Relaxed point defects in MgCrO4 (C2/m)

Each is one defect in a periodic cell, named by the atoms that it adds and removes. Nearby atoms may have rearranged, and its site needn't be the most stable one. Unless it was free, the lattice is the bulk crystal's, which may come from another functional.

One O vacancy (Cr16Mg16O63, charge +2), loosely relaxed in r2SCAN:
95
Lattice="-8.3074 0 -6.5374 1.6127 -9.1254 -6.5472 -1.6127 -9.1254 6.5472" pbc="T T T"
O -6.819 -10.443 -11.005
O -6.758 -7.557 -11.001
Mg -5.223 -9.109 -10.687
O -6.324 -12.314 -9.181
O -5.674 -9.003 -8.724
Cr -5.414 -9.087 -7.128
O -4.692 -13.699 -6.778
O -4.598 -10.443 -6.791
O 0.234 -9.127 -6.772
O -4.678 -4.518 -6.799
Mg -8.218 -16.529 -6.652
O -4.632 -7.755 -6.651
Mg -3.372 -12.073 -6.563
Mg -3.374 -6.152 -6.551
O -6.981 -5.869 -6.612
Mg -8.267 -10.774 -6.491
Mg -8.283 -7.442 -6.48
Mg -8.251 -1.675 -6.524
O -6.989 -14.998 -6.414
O -6.943 -12.31 -6.387
O -2.023 -7.801 -6.448
O -6.925 -9.119 -6.278
O -6.951 -3.182 -6.292
O -2.003 -10.437 -6.098
Cr -6.212 -4.583 -5.993
Cr -6.204 -13.672 -5.946
Cr -1.214 -9.067 -5.935
O -3.444 -12.32 -4.506
O -8.336 -7.698 -4.452
O -3.407 -6.013 -4.477
O -3.447 -3.073 -4.468
O -3.397 -15.11 -4.449
O -8.331 -10.658 -4.392
O -6.037 -4.759 -4.397
O -6.026 -13.709 -4.333
Mg -1.89 -13.691 -4.159
O -0.882 -8.759 -4.224
Mg -2.018 -4.495 -4.164
O -5.367 -10.544 -4.072
Mg -6.864 -9.142 -4.131
O -0.587 -6.027 -4.094
O -5.314 -16.881 -3.986
O -0.359 -12.3 -3.951
O -5.198 -7.899 -3.869
O -5.307 -1.289 -3.847
Cr 0.122 -7.384 -3.686
Cr -4.186 -11.365 -3.356
Cr -4.157 -16.016 -3.27
Cr 0.804 -11.415 -3.271
Cr -4.098 -6.914 -3.231
Cr -4.159 -2.22 -3.211
O -3.036 -10.401 -2.772
O -3.027 -16.947 -2.585
O -8.06 -12.635 -2.579
O -2.882 -7.73 -2.523
O -7.994 -5.905 -2.537
O -3.005 -1.372 -2.453
Mg -6.266 -13.57 -2.36
Mg -6.41 -4.599 -2.399
O -2.296 -13.667 -2.175
Mg -1.561 -9.259 -2.226
O -7.247 -9.15 -2.15
O -2.288 -4.559 -2.174
O -4.918 -15.105 -2.068
O -4.858 -12.188 -2.061
O 0.065 -10.507 -2.058
O 0.142 -7.608 -2.089
O -4.871 -6.001 -2.065
O -4.905 -3.192 -2.075
Cr -2.077 -13.677 -0.576
Cr -2.065 -4.55 -0.572
Cr -7.046 -9.107 -0.549
O -1.321 -15.051 -0.153
O -1.311 -9.098 -0.213
O -1.281 -12.339 -0.146
O -6.292 -10.451 -0.069
O -6.26 -7.76 -0.142
O -1.296 -5.899 -0.128
O -1.296 -3.193 -0.139
Mg -4.95 -11.985 0.014
O -3.636 -10.422 0.036
Mg -4.943 -6.198 0.017
O -3.604 -13.659 0.247
O -3.611 -7.741 0.211
O -3.588 -4.543 0.248
O -8.594 -9.073 0.269
Cr -2.862 -9.116 0.585
O -2.664 -9.229 2.18
O -2.002 -12.4 2.567
O -1.946 -5.9 2.583
Cr -0.813 -11.588 3.294
Cr -0.807 -6.804 3.273
Mg -3.046 -9.174 4.117
O -1.567 -7.753 4.437
O -1.512 -10.637 4.489

One O vacancy (Cr16Mg16O63, charge +1, atomic moments summing to 0.9 μB), loosely relaxed in r2SCAN:
95
Lattice="-8.3074 0 -6.5374 1.6127 -9.1254 -6.5472 -1.6127 -9.1254 6.5472" pbc="T T T"
O -6.81 -10.462 -10.99
O -6.731 -7.561 -11
Mg -5.228 -9.107 -10.693
Cr -7.503 -11.422 -9.797
O -6.325 -12.311 -9.149
O -5.668 -9.05 -8.727
Cr -5.424 -9.094 -7.128
O -4.694 -13.69 -6.769
O -4.597 -10.431 -6.754
O 0.282 -9.106 -6.81
O -4.683 -4.511 -6.801
O -4.672 -7.74 -6.673
Mg -8.273 -16.585 -6.62
Mg -3.361 -6.172 -6.553
O -7.002 -5.832 -6.591
Mg -3.331 -12.042 -6.544
Mg -8.276 -10.781 -6.499
Mg -8.274 -7.445 -6.503
O -6.985 -15.035 -6.431
O -6.97 -12.341 -6.381
O -2.03 -7.722 -6.449
O -6.936 -9.132 -6.28
O -6.957 -3.139 -6.323
O -1.957 -10.532 -6.126
Cr -6.215 -13.701 -5.952
Cr -1.281 -9.07 -5.988
Cr -6.223 -4.539 -6
O -3.408 -15.098 -4.46
O -3.446 -12.316 -4.482
O -8.331 -7.697 -4.469
O -3.446 -6 -4.474
O -3.435 -3.099 -4.459
O -8.333 -10.661 -4.405
O -6.049 -4.686 -4.4
O -6.04 -13.745 -4.337
Mg -1.887 -13.692 -4.161
O -0.864 -8.736 -4.216
Mg -1.993 -4.538 -4.166
Mg -6.872 -9.149 -4.135
O -0.575 -6.032 -4.076
O -5.303 -16.896 -3.983
O -5.368 -10.543 -4.045
O -0.345 -12.322 -3.941
O -5.235 -7.886 -3.877
O -5.31 -1.309 -3.878
Cr 0.13 -7.414 -3.689
Cr -4.157 -16.009 -3.277
Cr -4.174 -11.354 -3.335
Cr -9.097 -6.798 -3.274
Cr -4.129 -6.906 -3.236
Cr -4.156 -2.223 -3.224
O -3.028 -10.384 -2.748
O -3.013 -16.922 -2.601
O -8.047 -12.639 -2.593
O -7.968 -5.893 -2.566
O -2.926 -7.724 -2.519
O -3.008 -1.35 -2.495
Mg -6.256 -13.564 -2.362
Mg -6.405 -4.572 -2.391
Mg -1.536 -9.212 -2.253
O -2.302 -13.661 -2.183
O -7.249 -9.157 -2.155
O -2.299 -4.558 -2.176
O -4.923 -15.102 -2.075
O 0.053 -10.518 -2.053
O 0.128 -7.636 -2.076
O -4.896 -5.988 -2.066
O -4.897 -3.172 -2.063
O -4.844 -12.191 -2.047
Cr -2.081 -13.668 -0.582
Cr -7.033 -9.118 -0.554
Cr -2.067 -4.571 -0.575
O -1.298 -15.019 -0.163
O -1.303 -12.319 -0.152
O -1.323 -9.103 -0.208
O -6.243 -7.769 -0.152
O -6.27 -10.461 -0.087
O -1.319 -5.937 -0.147
O -1.27 -3.239 -0.134
Mg -4.939 -11.996 0.029
Mg -4.945 -6.196 0.012
Mg -0.011 -1.622 0.016
O -3.635 -10.428 0.092
O -3.605 -13.664 0.246
O -3.613 -7.744 0.233
O -8.558 -9.089 0.276
O -3.587 -4.554 0.254
Cr -2.856 -9.114 0.617
O -2.652 -9.205 2.215
O -2.002 -12.403 2.564
O -1.944 -5.902 2.582
Cr -0.809 -11.594 3.285
Mg -3.04 -9.157 4.187
O -1.525 -7.736 4.438
O -1.498 -10.65 4.48

One Mg vacancy (Cr16Mg15O64, charge -2), relaxed in r2SCAN:
95
Lattice="-8.3074 0 -6.5374 1.6127 -9.1254 -6.5472 -1.6127 -9.1254 6.5472" pbc="T T T"
O -6.752 -10.568 -11.004
O -6.794 -7.767 -10.856
Mg -5.267 -9.099 -10.763
O -6.37 -12.372 -9.123
O -6.365 -5.873 -9.095
O -5.603 -9.145 -8.737
Cr -5.42 -9.123 -7.133
O -4.688 -13.681 -6.796
O 0.165 -9.331 -6.82
O -4.699 -4.575 -6.781
O -4.678 -10.482 -6.682
O -4.633 -7.776 -6.695
Mg -3.375 -12.064 -6.543
Mg -8.305 -10.747 -6.537
Mg -8.305 -7.473 -6.54
Mg -3.289 -6.222 -6.543
Mg -8.304 -1.63 -6.538
O -7.048 -14.859 -6.398
O -6.943 -12.205 -6.354
O -1.997 -7.785 -6.409
O -6.99 -5.913 -6.366
O -6.997 -3.226 -6.393
O -2.141 -10.486 -6.346
O -6.941 -9.111 -6.311
Cr -1.271 -9.17 -5.962
Cr -6.222 -13.606 -5.94
Cr -6.212 -4.563 -5.949
O -3.42 -15.109 -4.478
O -3.422 -12.278 -4.472
O -8.387 -10.524 -4.466
O -8.336 -7.691 -4.519
O -3.419 -5.988 -4.47
O -3.405 -3.144 -4.465
O -1.034 -9.166 -4.355
O -5.998 -13.668 -4.326
O -5.996 -4.547 -4.344
Mg -1.896 -13.702 -4.158
Mg -6.883 -9.115 -4.152
Mg -1.877 -4.581 -4.183
O -0.37 -12.325 -3.956
O -0.376 -5.928 -3.973
O -5.298 -1.332 -3.957
O -5.308 -16.91 -3.941
O -5.304 -10.459 -3.945
O -5.311 -7.789 -3.95
Cr -4.151 -16.012 -3.269
Cr -9.104 -11.451 -3.268
Cr 0.8 -11.452 -3.27
Cr -4.151 -11.367 -3.27
Cr -4.153 -6.895 -3.269
Cr -9.095 -6.796 -3.3
Cr -4.152 -2.234 -3.27
Cr 0.791 -6.795 -3.242
O -2.996 -16.914 -2.598
O -7.937 -12.33 -2.584
O -2.992 -10.468 -2.593
O -3.002 -7.799 -2.59
O -7.922 -5.935 -2.57
O -3.003 -1.335 -2.582
Mg -6.408 -13.705 -2.383
Mg -1.421 -9.117 -2.387
Mg -6.427 -4.584 -2.356
O -2.307 -13.654 -2.214
O -7.268 -9.165 -2.183
O -2.306 -4.546 -2.195
O -4.88 -15.109 -2.06
O -4.886 -12.277 -2.07
O 0.087 -10.524 -2.071
O -4.881 -5.987 -2.066
O -4.901 -3.144 -2.075
O 0.027 -7.689 -2.023
Cr -2.081 -13.61 -0.599
Cr -7.032 -9.171 -0.576
Cr -2.091 -4.564 -0.59
O -1.268 -14.878 -0.155
O -1.345 -12.22 -0.175
O -6.166 -10.491 -0.193
O -1.362 -9.115 -0.229
O -1.319 -5.918 -0.174
O -6.301 -7.789 -0.129
O -1.301 -3.23 -0.144
Mg -4.929 -12.065 0.002
Mg -5.012 -6.221 0.005
O -3.628 -10.48 0.139
O -3.665 -7.773 0.159
O -3.605 -4.571 0.242
O -3.615 -13.679 0.257
O -8.468 -9.328 0.281
Cr -2.883 -9.125 0.593
O -2.7 -9.151 2.197
O -1.939 -12.365 2.587
O -1.936 -5.867 2.557
Mg -3.037 -9.1 4.223
O -1.512 -7.766 4.313
O -1.547 -10.566 4.468

One Mg vacancy (Cr16Mg15O64, charge -1, atomic moments summing to 0.9 μB), loosely relaxed in r2SCAN:
95
Lattice="-8.3074 0 -6.5374 1.6127 -9.1254 -6.5472 -1.6127 -9.1254 6.5472" pbc="T T T"
O -6.751 -10.596 -10.995
Mg -5.265 -9.122 -10.755
O -6.781 -7.781 -10.847
Cr -7.503 -6.786 -9.793
O -6.426 -12.4 -9.101
O -6.352 -5.849 -9.124
O -5.602 -9.158 -8.722
Cr -5.412 -9.162 -7.122
O -4.776 -13.703 -6.798
O 0.147 -9.368 -6.828
O -4.665 -4.571 -6.772
O -4.771 -10.584 -6.683
O -4.529 -7.879 -6.679
Mg -3.369 -12.06 -6.549
Mg -8.305 -10.649 -6.539
Mg -3.293 -6.221 -6.54
Mg -8.302 -1.648 -6.538
O -2.244 -10.374 -6.369
O -1.903 -7.686 -6.401
O -6.958 -5.925 -6.395
O -6.991 -3.242 -6.432
O -7.2 -14.855 -6.299
O -7.036 -12.22 -6.307
O -6.927 -9.067 -6.302
Cr -1.273 -9.13 -5.972
Cr -6.201 -4.568 -5.966
Cr -6.267 -13.619 -5.927
O -3.425 -15.116 -4.48
O -3.433 -12.275 -4.477
O -8.389 -10.486 -4.478
O -8.346 -7.663 -4.51
O -3.408 -5.965 -4.473
O -3.394 -3.156 -4.467
O -1.029 -9.163 -4.37
O -6.019 -4.545 -4.358
O -5.977 -13.665 -4.338
Mg -1.91 -13.701 -4.172
Mg -1.856 -4.576 -4.157
Mg -6.882 -9.079 -4.133
O -5.306 -7.764 -3.963
O -0.353 -5.927 -4.017
O -5.292 -1.346 -3.955
O -5.32 -16.911 -3.936
O -0.426 -12.291 -3.928
O -5.306 -10.444 -3.935
Cr -4.155 -16.022 -3.268
Cr -9.084 -11.44 -3.284
Cr -4.146 -11.351 -3.271
Cr 0.775 -11.447 -3.257
Cr -4.151 -6.873 -3.275
Cr -9.109 -6.792 -3.279
Cr -4.154 -2.257 -3.267
O -3.005 -16.929 -2.601
O -7.893 -12.3 -2.615
O -2.976 -10.461 -2.603
O -3.005 -7.782 -2.598
O -3.01 -1.361 -2.571
O -7.939 -5.954 -2.515
Mg -6.393 -13.697 -2.368
Mg -1.417 -9.082 -2.401
Mg -6.449 -4.59 -2.381
O -2.318 -13.678 -2.197
O -7.276 -9.158 -2.173
O -2.283 -4.539 -2.179
O -4.872 -15.106 -2.057
O -4.866 -12.272 -2.069
O 0.092 -10.488 -2.061
O -4.888 -5.975 -2.067
O -4.918 -3.164 -2.074
O 0.028 -7.652 -2.028
Cr -2.029 -13.653 -0.608
Cr -7.039 -9.147 -0.567
Cr -2.102 -4.56 -0.571
O -1.174 -14.954 -0.233
O -1.176 -12.308 -0.228
O -6.111 -10.423 -0.176
O -1.36 -9.081 -0.235
O -6.372 -7.729 -0.126
O -1.334 -5.91 -0.138
O -1.324 -3.227 -0.106
Mg -4.933 -12.046 0.006
Mg -0.001 -7.444 0
Mg -5.012 -6.244 0.001
O -3.542 -10.562 0.131
O -3.727 -7.851 0.133
O -3.638 -4.569 0.233
O -3.524 -13.675 0.257
O -8.469 -9.354 0.288
Cr -2.883 -9.157 0.581
O -2.709 -9.165 2.184
O -1.894 -12.375 2.554
O -1.936 -5.835 2.591
Mg -3.047 -9.13 4.208
O -1.543 -7.777 4.31
O -1.549 -10.588 4.459

One Cr vacancy (Cr15Mg16O64, charge -4), loosely relaxed in r2SCAN:
95
Lattice="-8.3074 0 -6.5374 1.6127 -9.1254 -6.5472 -1.6127 -9.1254 6.5472" pbc="T T T"
O -6.704 -7.751 -11
O -6.713 -10.499 -10.923
Mg -5.167 -9.189 -10.398
O -6.788 -5.637 -9.424
O -6.534 -12.525 -9.205
O -5.173 -9.551 -8.369
O -5.044 -10.798 -7.727
O -4.943 -6.797 -7.709
Mg -6.268 -8.098 -7.337
O 0.111 -9.098 -6.751
O -4.739 -13.706 -6.747
Mg -3.571 -11.927 -6.653
O -4.738 -4.366 -6.698
Mg -3.479 -6.138 -6.611
Mg -8.147 -10.689 -6.474
O -2.324 -10.359 -6.362
O -6.865 -5.852 -6.413
O -6.981 -15.133 -6.296
O -2.21 -7.709 -6.312
O -7.19 -3.189 -6.308
O -7.03 -12.449 -6.244
O -6.944 -9.272 -6.066
Cr -1.423 -9.078 -5.946
Cr -6.273 -4.469 -5.884
Cr -6.226 -13.781 -5.833
O -3.302 -15.163 -4.52
O -3.513 -12.259 -4.533
O -3.506 -5.932 -4.501
O -3.298 -3.134 -4.482
O -1.131 -9.128 -4.351
O -8.428 -10.668 -4.35
O -8.504 -7.735 -4.265
O -6.075 -4.547 -4.269
O -6.019 -13.823 -4.222
Mg -1.924 -13.64 -4.208
Mg -6.918 -9.108 -4.198
O -0.487 -12.197 -4.093
O -0.716 -6.293 -4.095
Mg -1.908 -4.614 -4.147
O -5.274 -7.808 -3.977
O -5.235 -1.374 -3.986
O -5.34 -10.443 -3.866
O -5.352 -16.818 -3.79
Cr 0.64 -6.866 -3.404
Cr -4.041 -16.005 -3.256
Cr 0.738 -11.471 -3.304
Cr -4.16 -11.356 -3.258
Cr -4.159 -6.877 -3.284
Cr -4.09 -2.272 -3.265
Cr -9.056 -11.572 -3.124
O -2.936 -16.98 -2.586
O -2.957 -10.458 -2.639
O -2.954 -7.744 -2.633
O -2.952 -1.387 -2.524
O -7.825 -12.344 -2.417
O -7.927 -5.982 -2.419
Mg -1.406 -9.13 -2.31
Mg -6.465 -4.56 -2.332
Mg -6.562 -14.155 -2.197
O -2.196 -13.534 -2.167
O -7.241 -9.053 -2.16
O -2.287 -4.632 -2.185
O -4.522 -14.929 -2.116
O 0.072 -10.585 -2.053
O 0.299 -7.85 -2.102
O -4.924 -6.021 -2.058
O -4.834 -3.238 -2.12
O -4.819 -12.258 -2.041
Cr -2.051 -13.608 -0.556
Cr -7.072 -9.113 -0.554
Cr -2.127 -4.359 -0.578
O -1.451 -9.336 -0.272
O -1.565 -2.858 -0.291
O -6.382 -10.515 -0.163
O -1.281 -14.972 -0.128
O -1.286 -12.28 -0.051
O -6.215 -7.824 -0.058
Mg -0.042 -16.619 0.036
Mg -4.987 -12.002 0.011
Mg -4.907 -6.205 -0.001
O -1.166 -5.442 0.043
O -3.83 -10.367 0.134
O -3.519 -7.688 0.138
Mg -0.051 -1.585 0.078
O -3.583 -13.648 0.239
O -8.595 -9.096 0.243
O -3.662 -4.497 0.224
Cr -2.878 -9.123 0.569
O -2.663 -9.191 2.181
O -1.951 -5.793 2.731
O -1.837 -12.606 2.784
Cr -0.843 -6.782 3.401
Mg -3.021 -9.182 4.164
O -1.529 -10.585 4.54
O -1.646 -7.714 4.572

One Cr vacancy (Cr15Mg16O64, charge -3, atomic moments summing to 0.8 μB), loosely relaxed in r2SCAN:
95
Lattice="-8.3074 0 -6.5374 1.6127 -9.1254 -6.5472 -1.6127 -9.1254 6.5472" pbc="T T T"
O -6.735 -10.521 -10.96
O -6.787 -7.735 -11.049
Mg -5.212 -9.092 -10.644
O -6.801 -5.649 -9.437
O -6.464 -12.477 -9.157
O -5.572 -9.184 -8.645
O -5.044 -10.296 -8.116
O -4.948 -6.751 -7.69
Mg -6.449 -7.846 -7.251
O 0.081 -9.127 -6.76
O -4.692 -13.731 -6.702
O -4.752 -4.36 -6.672
Mg -3.471 -6.133 -6.604
Mg -3.29 -12.18 -6.496
Mg -8.143 -10.677 -6.475
O -2.36 -10.402 -6.37
O -6.971 -15.114 -6.292
O -6.988 -12.429 -6.283
O -2.239 -7.75 -6.317
O -6.838 -5.885 -6.311
O -7.201 -3.21 -6.312
O -6.909 -9.266 -6.105
Cr -1.452 -9.115 -5.957
Cr -6.209 -13.765 -5.835
Cr -6.267 -4.458 -5.843
O -3.266 -15.198 -4.504
O -3.42 -12.337 -4.458
O -3.519 -5.938 -4.502
O -8.396 -10.688 -4.354
O -1.16 -9.167 -4.366
O -3.387 -3.145 -4.419
O -6.032 -13.786 -4.225
Mg -6.868 -9.16 -4.22
O -8.452 -7.786 -4.243
O -6.041 -4.456 -4.231
Mg -1.864 -13.724 -4.148
O -0.406 -12.277 -4.065
O -0.746 -6.258 -4.123
Mg -1.932 -4.596 -4.147
O -5.295 -7.807 -3.953
O -5.363 -16.779 -3.854
O -5.271 -10.483 -3.92
O -5.25 -1.315 -3.916
Cr 0.593 -6.847 -3.426
Cr -4.052 -16.013 -3.257
Cr 0.774 -11.477 -3.293
Cr -4.163 -6.884 -3.281
Cr -4.13 -11.394 -3.239
Cr -4.139 -2.255 -3.214
Cr -9.063 -11.57 -3.129
Cr -9.111 -6.816 -3.14
O -2.979 -17.011 -2.567
O -2.957 -10.484 -2.591
O -2.961 -7.763 -2.648
O -2.972 -1.386 -2.519
O -7.855 -12.36 -2.403
O -7.905 -5.987 -2.424
Mg -1.424 -9.132 -2.309
Mg -6.436 -4.59 -2.301
Mg -6.566 -14.131 -2.196
O -7.222 -9.122 -2.161
O -2.288 -4.681 -2.183
O -4.526 -14.924 -2.128
O -2.178 -13.547 -2.137
O 0.066 -10.587 -2.077
O 0.197 -7.791 -2.111
O -4.848 -12.259 -2.029
O -4.9 -6.015 -2.043
O -4.894 -3.162 -2.005
Cr -7.068 -9.133 -0.556
Cr -2.071 -4.426 -0.585
Cr -2.047 -13.601 -0.526
O -1.439 -9.356 -0.265
O -1.565 -2.906 -0.304
O -1.287 -14.967 -0.096
O -6.373 -10.515 -0.111
O -6.226 -7.831 -0.083
Mg -0.059 -16.601 0.016
O -1.266 -12.281 -0.033
Mg -4.993 -12.014 0.029
Mg -4.882 -6.266 0.014
O -1.069 -5.49 -0.006
Mg -0.069 -1.601 0.049
O -3.529 -7.752 0.118
O -3.797 -10.432 0.183
O -3.591 -13.627 0.261
O -8.599 -9.096 0.261
O -3.583 -4.607 0.268
Cr -2.865 -9.163 0.582
O -2.646 -9.185 2.194
O -1.907 -5.85 2.693
O -1.861 -12.585 2.778
Mg -3.022 -9.171 4.162
O -1.534 -10.575 4.532
O -1.631 -7.719 4.576

One interstitial O atom (Cr16Mg16O65, charge -2), loosely relaxed in r2SCAN:
97
Lattice="-8.3074 0 -6.5374 1.6127 -9.1254 -6.5472 -1.6127 -9.1254 6.5472" pbc="T T T"
O -6.726 -10.575 -11.007
O -6.729 -7.738 -11.039
Mg -5.208 -9.148 -10.717
Cr -7.474 -11.465 -9.796
Cr -7.47 -6.81 -9.848
O -6.323 -5.901 -9.196
O -6.346 -12.351 -9.052
O -5.58 -9.026 -8.735
Cr -5.38 -9.168 -7.134
O -4.529 -4.563 -6.873
O -4.668 -13.69 -6.757
O -4.703 -10.597 -6.801
O 0.292 -9.136 -6.798
Mg -8.257 -16.614 -6.551
O -4.508 -7.932 -6.595
Mg -3.296 -12.046 -6.539
Mg -8.255 -10.763 -6.55
Mg -8.189 -7.422 -6.546
Mg -3.458 -6.134 -6.53
Mg -8.189 -1.703 -6.545
O -2.07 -10.393 -6.397
O -1.958 -7.695 -6.412
O -6.801 -6.008 -6.433
O -6.802 -3.119 -6.438
O -6.955 -15.038 -6.321
O -6.949 -12.334 -6.316
O -6.901 -9.123 -6.303
Cr -1.233 -9.069 -5.98
Cr -6.171 -13.689 -5.896
Cr -6.791 -4.562 -5.591
O -8.221 -4.561 -4.878
O -3.372 -15.108 -4.5
O -3.376 -12.27 -4.501
O -8.338 -10.514 -4.491
O -8.344 -7.679 -4.462
O -1.013 -9.068 -4.375
O -3.326 -6.016 -4.445
O -3.327 -3.11 -4.446
O -5.951 -13.693 -4.296
O -5.765 -4.557 -4.279
Mg -6.822 -9.103 -4.17
Mg -1.863 -4.563 -4.191
Mg -1.89 -13.687 -4.149
O -5.213 -16.987 -4.025
O -5.208 -10.382 -4.023
O -0.318 -5.911 -3.996
O -0.408 -12.297 -3.873
O -5.309 -7.734 -3.917
O -5.303 -1.385 -3.916
Cr -4.09 -16.061 -3.312
Cr -9.082 -11.442 -3.301
Cr -4.09 -11.315 -3.312
Cr -4.117 -6.871 -3.251
Cr -4.116 -2.256 -3.25
Cr -9.086 -6.788 -3.249
O -7.936 -12.354 -2.651
O -2.901 -16.925 -2.635
O -2.897 -10.459 -2.632
O -2.996 -7.814 -2.564
O -2.99 -1.319 -2.562
O -7.952 -5.908 -2.507
Mg -1.391 -9.103 -2.388
Mg -6.356 -4.564 -2.398
Mg -6.398 -13.689 -2.233
O -2.337 -13.685 -2.193
O -7.192 -9.221 -2.188
O -2.29 -4.56 -2.219
O -4.846 -15.204 -2.117
O -4.85 -12.171 -2.119
O 0.155 -10.486 -2.073
O 0.108 -7.697 -2.088
O -4.812 -5.96 -2.028
O -4.816 -3.165 -2.028
Cr -2.029 -13.688 -0.601
Cr -6.993 -9.083 -0.586
Cr -2.041 -4.562 -0.621
O -1.321 -9.118 -0.251
O -6.312 -7.656 -0.252
O -1.232 -15.048 -0.219
O -1.225 -12.334 -0.215
O -1.261 -5.924 -0.243
O -1.261 -3.2 -0.24
Mg -5.071 -12.118 0.017
O -6.125 -10.322 -0.05
Mg -4.907 -6.205 0.009
O -3.574 -10.552 0.132
O -8.514 -9.126 0.244
O -3.678 -7.854 0.152
O -3.489 -13.687 0.273
O -3.539 -4.562 0.252
Cr -2.845 -9.181 0.567
O -2.627 -9.188 2.172
O -1.931 -12.336 2.551
O -2.018 -5.949 2.678
Mg -3.003 -9.151 4.159
O -1.501 -10.555 4.461
O -1.459 -7.766 4.474

One interstitial O atom (Cr16Mg16O65, charge -1, atomic moments summing to 0.8 μB), loosely relaxed in r2SCAN:
97
Lattice="-8.3074 0 -6.5374 1.6127 -9.1254 -6.5472 -1.6127 -9.1254 6.5472" pbc="T T T"
O -6.718 -10.585 -11.014
O -6.735 -7.733 -11.039
Mg -5.216 -9.142 -10.713
Cr -7.477 -11.459 -9.795
Cr -7.475 -6.805 -9.85
O -6.323 -5.899 -9.195
O -6.35 -12.353 -9.061
O -5.583 -9.044 -8.73
Cr -5.38 -9.183 -7.131
O -4.472 -4.566 -6.919
O -4.67 -13.69 -6.772
O -4.702 -10.608 -6.789
O 0.303 -9.155 -6.794
Mg -8.27 -16.616 -6.551
O -4.506 -7.942 -6.596
Mg -8.161 -7.414 -6.551
Mg -3.293 -12.054 -6.538
Mg -8.268 -10.761 -6.55
Mg -3.383 -6.239 -6.515
Mg -8.162 -1.709 -6.549
O -6.973 -15.036 -6.355
O -2.052 -10.426 -6.388
O -1.936 -7.73 -6.409
O -6.72 -5.97 -6.428
O -6.722 -3.15 -6.427
O -6.967 -12.337 -6.348
O -6.898 -9.124 -6.3
Cr -1.215 -9.105 -5.97
Cr -6.186 -13.689 -5.935
Cr -6.849 -4.56 -5.541
O -8.281 -4.56 -4.874
O -3.385 -15.1 -4.485
O -3.389 -12.278 -4.486
O -8.344 -10.519 -4.49
O -8.335 -7.667 -4.47
O -3.341 -6.018 -4.457
O -3.344 -3.109 -4.459
O -1.002 -9.093 -4.366
O -5.955 -13.694 -4.336
O -5.782 -4.559 -4.276
Mg -1.876 -13.687 -4.159
Mg -6.829 -9.108 -4.167
Mg -1.877 -4.562 -4.191
O -5.221 -16.967 -3.993
O -5.214 -10.402 -3.99
O -0.324 -5.911 -3.998
O -0.411 -12.292 -3.874
O -5.318 -7.738 -3.922
O -5.311 -1.38 -3.918
Cr -4.1 -16.038 -3.291
Cr -9.087 -11.447 -3.303
Cr -4.099 -11.339 -3.289
Cr -4.125 -6.88 -3.255
Cr -4.123 -2.247 -3.254
Cr -9.089 -6.793 -3.249
O -7.938 -12.359 -2.65
O -2.917 -16.904 -2.615
O -2.911 -10.481 -2.611
O -3.004 -7.826 -2.576
O -2.996 -1.31 -2.573
O -7.956 -5.906 -2.516
Mg -6.405 -13.69 -2.356
Mg -1.395 -9.105 -2.382
Mg -6.36 -4.563 -2.376
O -2.334 -13.685 -2.197
O -7.195 -9.203 -2.183
O -2.292 -4.56 -2.22
O -4.863 -15.166 -2.089
O -4.869 -12.21 -2.09
O 0.151 -10.487 -2.069
O 0.112 -7.693 -2.087
O -4.815 -5.965 -2.034
O -4.818 -3.161 -2.034
Cr -2.061 -13.688 -0.605
Cr -6.993 -9.068 -0.583
Cr -2.027 -4.562 -0.626
O -1.233 -5.919 -0.257
O -1.234 -3.204 -0.255
O -1.271 -15.043 -0.206
O -1.265 -12.339 -0.201
O -1.309 -9.1 -0.247
O -6.31 -7.645 -0.239
Mg -4.999 -12.014 0.032
O -6.123 -10.311 -0.05
Mg -4.904 -6.197 0.01
O -3.554 -10.519 0.135
O -3.559 -13.687 0.245
O -8.511 -9.124 0.247
O -3.66 -7.822 0.161
O -3.525 -4.562 0.253
Cr -2.828 -9.146 0.577
O -2.615 -9.162 2.181
O -1.94 -12.336 2.548
O -2.019 -5.954 2.676
Mg -3.007 -9.149 4.165
O -1.497 -10.558 4.461
O -1.463 -7.765 4.477
